Relaxed structures from a DFT study of HNEt2 adsorbed on fluorinated monoclinic HfO2(-111), with 18.3 F per nm²

They can include metastable forms and reference structures, such as a clean host or a free molecule. Learned potentials proposed many of the starting structures, and made any amorphous part.

A slab (C4F48H11Hf36NO48), relaxed in r2SCAN+rVV10 with the first 48 atoms held:
148
Lattice="11.8704 0 0 -4.9449 11.0328 0 0 0 32" pbc="T T F"
F 9.338 1.95 5.002
F 3.736 5.632 5
F -1.868 9.308 5
F 0.893 5.012 5.549
F 6.496 1.331 5.55
F 7.156 8.689 5.55
F 2.478 2.905 5.79
F 8.741 6.584 5.793
F 3.136 10.257 5.793
F -0.059 2.375 5.91
F 6.208 6.051 5.912
F 0.603 9.726 5.913
F 7.902 3.656 6.112
F 2.297 7.333 6.113
F -3.308 11.009 6.113
F 10.588 0.273 6.436
F 4.982 3.952 6.436
F -0.624 7.63 6.437
O 4.238 0.622 6.831
Hf 9.644 2.478 6.787
O -1.368 4.301 6.831
Hf 4.039 6.155 6.787
O 4.898 7.978 6.832
Hf -1.566 9.832 6.787
Hf 6.326 0.195 7.047
Hf 0.721 3.875 7.045
Hf 6.986 7.552 7.046
Hf 3.796 2.488 7.232
Hf -1.809 6.166 7.234
Hf 4.457 9.844 7.234
F 8.348 0.873 7.5
F 2.743 4.551 7.499
F -2.862 8.229 7.502
Hf 0.484 0.349 7.714
Hf 6.749 4.027 7.713
Hf 1.143 7.705 7.713
F 1.806 2.053 7.871
O 5.873 2.157 7.941
F 8.072 5.729 7.873
O 0.267 5.835 7.941
F 2.467 9.407 7.875
O 6.533 9.512 7.942
O -0.677 2.062 8.205
O 5.588 5.74 8.205
O -0.017 9.419 8.206
O 8.494 3.226 8.455
O 2.889 6.904 8.455
O -2.716 10.583 8.455
O 3.813 2.909 9.171
O -1.791 6.596 9.165
O 4.472 10.268 9.193
O 6.616 0.209 9.514
O 0.999 3.88 9.477
O 7.257 7.568 9.496
O 0.208 0.251 9.823
O 6.481 3.923 9.816
O 0.874 7.612 9.816
Hf 5.491 1.979 10.109
Hf -0.094 5.649 10.084
Hf 6.145 9.345 10.147
O -1.401 4.102 10.244
O 4.204 0.424 10.261
Hf -0.288 2.317 10.29
Hf 5.975 5.991 10.284
O 4.87 7.773 10.286
Hf 0.38 9.682 10.305
O 9.631 1.687 10.541
Hf 8.539 3.476 10.486
O 4.024 5.364 10.508
Hf 2.921 7.142 10.507
O -1.567 9.042 10.546
Hf -2.678 10.824 10.51
Hf 2.761 3.808 10.723
Hf -2.857 7.485 10.703
Hf 8.386 0.104 10.764
O 1.765 1.852 10.972
O 8.028 5.524 10.977
O 2.431 9.2 11
O 1.634 5.577 11.331
O -3.952 9.265 11.349
O 7.249 1.903 11.369
O -1.176 6.52 11.624
O 4.451 2.883 11.652
O 5.079 10.197 11.729
O -0.255 2.618 12.329
O 5.989 6.178 12.341
O 0.447 10.008 12.347
O 2.612 0.041 12.616
O 8.872 3.702 12.592
O 3.267 7.343 12.589
O -3.231 7.278 12.829
O 2.358 3.634 12.857
F 0.795 7.444 12.912
O 3.04 10.964 12.944
F 0.144 0.095 12.963
Hf 1.475 1.778 13.048
Hf 7.743 5.436 13.074
Hf 2.154 9.104 13.078
F 6.41 3.702 13.153
F -0.107 4.925 13.323
F 6.23 8.521 13.319
F 5.476 1.342 13.424
Hf 7.628 1.935 13.561
Hf -1.179 6.971 13.561
Hf 4.371 3.31 13.664
Hf 1.921 5.637 13.712
Hf -3.611 9.261 13.702
O -1.518 8.863 13.829
Hf 5.163 10.644 13.798
O 9.669 1.52 13.857
O 3.967 5.215 13.948
Hf -1.4 3.357 14.035
Hf 4.869 6.991 14.005
Hf -0.725 10.71 14.056
F 3.978 9.041 14.256
F 3.172 1.794 14.376
F -2.345 5.465 14.355
F 0.338 2.152 14.675
F 6.636 5.882 14.686
F 1.02 9.522 14.69
F 8.344 3.37 14.883
F 2.623 7.148 14.884
F 0.116 6.592 15.021
F 6.71 10.083 14.981
F -2.762 10.657 14.954
F 7.171 1.089 15.212
F 1.743 4.496 15.223
F 8.259 8.052 15.196
F 5.274 3.151 15.341
F 5.136 7.464 15.828
F 4.545 0.142 15.858
F -1.125 3.749 15.865
H 8.862 0.785 16.023
H 2.773 9.786 16.149
N 4.491 10.988 16.143
H 11.28 0.942 16.434
C 3.562 10.05 16.848
C 10.555 0.409 17.048
H 4.111 9.139 17.08
H 6.593 9.5 17.18
H 10.143 1.145 17.744
H 7.32 0.544 17.811
C 6.294 10.328 17.819
C 2.912 10.664 18.075
H -4.678 10.733 18.286
H 2.183 9.961 18.48
H 5.661 9.933 18.614
H 3.628 10.893 18.864

A slab (C4F48H11Hf36NO48), relaxed in r2SCAN+rVV10 with the first 48 atoms held:
148
Lattice="11.8704 0 0 -4.9449 11.0328 0 0 0 32" pbc="T T F"
F 9.338 1.95 5.002
F 3.736 5.632 5
F -1.868 9.308 5
F 0.893 5.012 5.549
F 6.496 1.331 5.55
F 7.156 8.689 5.55
F 2.478 2.905 5.79
F 8.741 6.584 5.793
F 3.136 10.257 5.793
F -0.059 2.375 5.91
F 6.208 6.051 5.912
F 0.603 9.726 5.913
F 7.902 3.656 6.112
F 2.297 7.333 6.113
F -3.308 11.009 6.113
F 10.588 0.273 6.436
F 4.982 3.952 6.436
F -0.624 7.63 6.437
O 4.238 0.622 6.831
Hf 9.644 2.478 6.787
O -1.368 4.301 6.831
Hf 4.039 6.155 6.787
O 4.898 7.978 6.832
Hf -1.566 9.832 6.787
Hf 6.326 0.195 7.047
Hf 0.721 3.875 7.045
Hf 6.986 7.552 7.046
Hf 3.796 2.488 7.232
Hf -1.809 6.166 7.234
Hf 4.457 9.844 7.234
F 8.348 0.873 7.5
F 2.743 4.551 7.499
F -2.862 8.229 7.502
Hf 0.484 0.349 7.714
Hf 6.749 4.027 7.713
Hf 1.143 7.705 7.713
F 1.806 2.053 7.871
O 5.873 2.157 7.941
F 8.072 5.729 7.873
O 0.267 5.835 7.941
F 2.467 9.407 7.875
O 6.533 9.512 7.942
O -0.677 2.062 8.205
O 5.588 5.74 8.205
O -0.017 9.419 8.206
O 8.494 3.226 8.455
O 2.889 6.904 8.455
O -2.716 10.583 8.455
O 3.815 2.902 9.17
O -1.789 6.607 9.161
O 4.465 10.26 9.203
O 6.624 0.199 9.53
O 0.996 3.886 9.475
O 7.257 7.574 9.503
O 0.207 0.256 9.822
O 6.481 3.914 9.816
O 0.878 7.618 9.819
Hf 5.498 1.972 10.115
Hf -0.114 5.656 10.091
O -1.409 4.095 10.226
Hf 6.149 9.353 10.155
O 4.211 0.423 10.268
Hf -0.292 2.321 10.287
Hf 5.98 5.99 10.266
O 4.876 7.775 10.303
Hf 0.389 9.68 10.327
O 9.63 1.675 10.547
Hf 8.54 3.459 10.482
O 4.02 5.367 10.495
Hf 2.924 7.153 10.497
Hf -2.674 10.833 10.512
O -1.561 9.049 10.554
Hf 2.764 3.805 10.707
Hf -2.848 7.492 10.708
Hf 8.387 0.082 10.796
O 1.754 1.864 10.967
O 8.036 5.517 10.955
O 2.438 9.187 11.052
O 1.628 5.582 11.326
O 7.249 1.883 11.392
O -3.947 9.29 11.354
O 4.457 2.89 11.648
O -1.201 6.498 11.627
O 5.093 10.208 11.748
O -0.254 2.658 12.332
O 5.993 6.133 12.316
O 0.458 10.008 12.37
O 2.611 0.087 12.605
O 8.877 3.682 12.579
O 3.261 7.291 12.587
O 2.365 3.645 12.848
O -3.258 7.288 12.819
F 0.725 7.441 12.918
F 0.134 0.114 13.045
Hf 1.473 1.8 13.049
Hf 7.764 5.418 13.038
O 3.047 10.94 13.015
F 6.418 3.701 13.177
Hf 2.123 9.063 13.158
F 6.267 8.51 13.295
F 5.467 1.361 13.434
F -0.099 5.013 13.404
Hf 7.639 1.933 13.58
Hf 1.963 5.676 13.593
Hf -1.239 7.015 13.602
Hf 4.373 3.329 13.664
Hf -3.626 9.286 13.711
O -1.554 8.929 13.778
Hf 5.141 10.659 13.831
O 9.675 1.538 13.901
O 3.963 5.239 13.932
Hf 4.927 6.978 13.938
Hf -1.391 3.393 14.037
Hf -0.742 10.751 14.064
F 4.039 8.971 14.222
F -2.383 5.454 14.325
F 3.166 1.825 14.381
F 0.368 2.241 14.681
F 6.696 5.95 14.656
F 1.019 9.642 14.735
F 2.322 7.343 14.761
F 8.345 3.396 14.877
F -2.829 10.717 14.935
F 6.641 10.014 15.049
F 1.719 4.69 15.203
F -0.22 6.803 15.213
F -3.552 8.059 15.192
F 7.108 1.17 15.254
F 5.236 3.198 15.359
F -1.099 3.845 15.846
F 4.899 7.14 15.824
F 4.453 0.158 15.884
H 8.462 0.397 16.053
N 4.38 10.89 16.114
H 10.995 1.176 16.169
H 3.3 9.101 16.327
C 10.296 0.72 16.87
C 4.029 9.668 16.9
H 4.928 9.06 16.972
H 8.983 2.433 17.061
H 10.899 0.056 17.492
C 9.628 1.814 17.685
H 10.392 2.471 18.102
H 2.567 10.578 18.222
C 3.441 9.926 18.276
H 9.03 1.414 18.5
H 3.118 8.97 18.689
H 4.163 10.356 18.97

A slab (C4F48H11Hf36NO48), relaxed in r2SCAN+rVV10 with the first 48 atoms held:
148
Lattice="11.8704 0 0 -4.9449 11.0328 0 0 0 32" pbc="T T F"
F 9.338 1.95 5.002
F 3.736 5.632 5
F -1.868 9.308 5
F 0.893 5.012 5.549
F 6.496 1.331 5.55
F 7.156 8.689 5.55
F 2.478 2.905 5.79
F 8.741 6.584 5.793
F 3.136 10.257 5.793
F -0.059 2.375 5.91
F 6.208 6.051 5.912
F 0.603 9.726 5.913
F 7.902 3.656 6.112
F 2.297 7.333 6.113
F -3.308 11.009 6.113
F 10.588 0.273 6.436
F 4.982 3.952 6.436
F -0.624 7.63 6.437
O 4.238 0.622 6.831
Hf 9.644 2.478 6.787
O -1.368 4.301 6.831
Hf 4.039 6.155 6.787
O 4.898 7.978 6.832
Hf -1.566 9.832 6.787
Hf 6.326 0.195 7.047
Hf 0.721 3.875 7.045
Hf 6.986 7.552 7.046
Hf 3.796 2.488 7.232
Hf -1.809 6.166 7.234
Hf 4.457 9.844 7.234
F 8.348 0.873 7.5
F 2.743 4.551 7.499
F -2.862 8.229 7.502
Hf 0.484 0.349 7.714
Hf 6.749 4.027 7.713
Hf 1.143 7.705 7.713
F 1.806 2.053 7.871
O 5.873 2.157 7.941
F 8.072 5.729 7.873
O 0.267 5.835 7.941
F 2.467 9.407 7.875
O 6.533 9.512 7.942
O -0.677 2.062 8.205
O 5.588 5.74 8.205
O -0.017 9.419 8.206
O 8.494 3.226 8.455
O 2.889 6.904 8.455
O -2.716 10.583 8.455
O 3.816 2.902 9.171
O -1.789 6.606 9.161
O 4.467 10.261 9.201
O 6.625 0.2 9.53
O 0.997 3.887 9.477
O 7.258 7.573 9.501
O 0.208 0.256 9.822
O 6.482 3.915 9.816
O 0.877 7.617 9.818
Hf 5.499 1.973 10.116
Hf -0.114 5.656 10.093
O -1.409 4.096 10.225
Hf 6.15 9.351 10.15
O 4.211 0.424 10.27
Hf -0.291 2.321 10.289
Hf 5.979 5.99 10.265
O 4.875 7.774 10.296
Hf 0.389 9.68 10.327
Hf 8.541 3.459 10.483
O 4.021 5.368 10.497
Hf 2.924 7.153 10.496
Hf -2.674 10.832 10.511
O 9.632 1.675 10.551
O -1.561 9.049 10.553
Hf 2.766 3.806 10.708
Hf -2.845 7.492 10.707
Hf 8.388 0.081 10.796
O 1.758 1.864 10.967
O 8.035 5.518 10.955
O 2.437 9.185 11.047
O 1.629 5.583 11.329
O 7.251 1.885 11.39
O -3.946 9.286 11.352
O -1.202 6.495 11.63
O 4.462 2.892 11.65
O 5.092 10.195 11.743
O -0.248 2.67 12.329
O 5.991 6.144 12.315
O 0.461 10.012 12.369
O 2.607 0.081 12.609
O 8.871 3.687 12.585
O 3.265 7.3 12.587
O 2.37 3.647 12.847
O -3.258 7.292 12.818
F 0.726 7.437 12.925
F 0.138 0.12 13.01
Hf 1.474 1.804 13.046
Hf 7.759 5.427 13.035
O 3.049 10.935 13.004
F 6.425 3.704 13.193
Hf 2.124 9.065 13.156
F 6.263 8.525 13.318
F 5.473 1.362 13.438
F -0.105 5.011 13.412
Hf 7.647 1.925 13.574
Hf 1.961 5.673 13.596
Hf -1.241 7.01 13.608
Hf 4.377 3.329 13.667
Hf -3.607 9.297 13.698
O -1.54 8.926 13.767
Hf 5.161 10.644 13.824
O 9.687 1.524 13.86
O 3.965 5.241 13.936
Hf 4.918 6.984 13.94
Hf -1.395 3.388 14.042
Hf -0.733 10.75 14.072
F 4.026 8.985 14.244
F -2.395 5.451 14.334
F 3.168 1.825 14.376
F 0.366 2.231 14.678
F 6.689 5.957 14.657
F 1.016 9.629 14.735
F 2.33 7.331 14.764
F 8.377 3.352 14.896
F -2.788 10.704 14.945
F 6.695 10.061 15.03
F 7.135 1.139 15.246
F 1.717 4.679 15.2
F -0.221 6.801 15.219
F -3.542 8.068 15.184
F 5.237 3.191 15.364
F 4.887 7.171 15.822
F 4.482 0.18 15.882
F -1.104 3.834 15.857
H 8.539 0.416 15.978
H 10.735 1.497 16.125
N 4.447 10.905 16.113
H 3.486 9.044 16.424
C 10.318 0.795 16.838
C 3.993 9.792 17.028
H 11.158 0.207 17.201
H 5.953 8.868 17.213
H 8.786 2.136 17.566
H 3.239 10.212 17.699
C 5.103 9.147 17.834
C 9.642 1.575 17.949
H 4.715 8.232 18.28
H 10.348 2.296 18.362
H 5.451 9.791 18.642
H 9.301 0.93 18.759

The free adsorbate (C4H11N), relaxed in r2SCAN+rVV10:
16
C4H11N
C -1.763 0.036 0.677
C -1.029 -0.612 -0.495
N -0.016 0.204 -1.158
C 1.028 0.743 -0.291
C 1.87 -0.357 0.331
H -1.09 0.254 1.508
H -2.235 0.974 0.373
H -2.544 -0.628 1.053
H -0.556 -1.54 -0.161
H -1.751 -0.902 -1.262
H -0.473 0.969 -1.639
H 0.636 1.394 0.508
H 1.665 1.371 -0.919
H 2.712 0.073 0.875
H 1.294 -0.953 1.041
H 2.253 -1.026 -0.44
